Computed properties of BeCu2Br3Cl (Cm)

BeCu2Br3Cl was derived from BeCu2Cl4 (I-42m; itself a constructed crystal) by replacing 75% of the Cl by Br in an ordered pattern.

Structure relaxed by r2SCAN in our DFT code. Also run on that structure: the hybrid HSE06 (VASP) and the hybrid DSH (our DFT code). Relaxed separately: PBEsol (our DFT code).

Computing times, on virtual CPUs of a shared AMD EPYC server
Method | k-points | One run
r2SCAN (our DFT code) | 6×6×6 | 95 s on 1 CPU
PBEsol (our DFT code) | 6×6×6 | 60 s on 1 CPU
HSE06 (VASP) | 4×4×4 | not given
DSH (our DFT code) | 4×4×4 | 2.2 min on 1 CPU
One run is the wall time to compute the 7-atom cell from scratch, at fixed geometry with those k-points, plus any analysis of its bands, orbitals and charges, which differs between methods. One run of DSH (our DFT code) leaves out the run for its permittivity.

The formation energy's elemental references include the Br2 molecule. DSH is the doubly screened hybrid on PBE, with full exact exchange at short range, a share 1/ε∞ at long range, and a range that follows from the valence electrons' density. By the cell's electronic permittivity in r2SCAN, 1/ε∞ is 26.0%.

data_BeCu2Br3Cl
_symmetry_space_group_name_H-M 'Cm'
_symmetry_Int_Tables_number 8
_cell_length_a 7.989
_cell_length_b 7.857
_cell_length_c 6.422
_cell_angle_alpha 90
_cell_angle_beta 127.38
_cell_angle_gamma 90
loop_
_atom_site_label
_atom_site_fract_x
_atom_site_fract_y
_atom_site_fract_z
Be1 0.0034 0 0.992
Br1 0.1177 0.2331 0.231
Br2 0.6587 0 0.7711
Cl1 0.0995 0 0.7639
Cu1 0.0015 0.2425 0.5055

Be has 3 Br at 2.20 and 1 Cl at 2.02 Å; Cu has 3 Br at 2.44 to 2.45 and 1 Cl at 2.33 Å.

Property | Method and value
Band gap (eV) | r2SCAN gives 2.37, HSE06 gives 3.70, PBEsol gives 1.93, DSH gives 5.58
Formation energy (eV/atom) | r2SCAN gives −0.846, PBEsol gives −0.729
Volume per atom (Å³) | r2SCAN gives 22.88, PBEsol gives 22.04
Mean static permittivity | r2SCAN gives 5.8, PBEsol gives 6.0
Bulk modulus (GPa) | PBEsol gives 30
Harmonic-mean electron mass (m_e) | r2SCAN gives 0.305, PBEsol gives 0.277
Harmonic-mean hole mass (m_e) | r2SCAN gives 1.56, PBEsol gives 1.20

In r2SCAN the gap is direct; the valence edge is mainly Cu d. BEEF-vdW in the program VASP disagrees on the volume per atom, giving 24.56 Å³.

At 0 K, r2SCAN finds no imaginary vibration at the zone centre.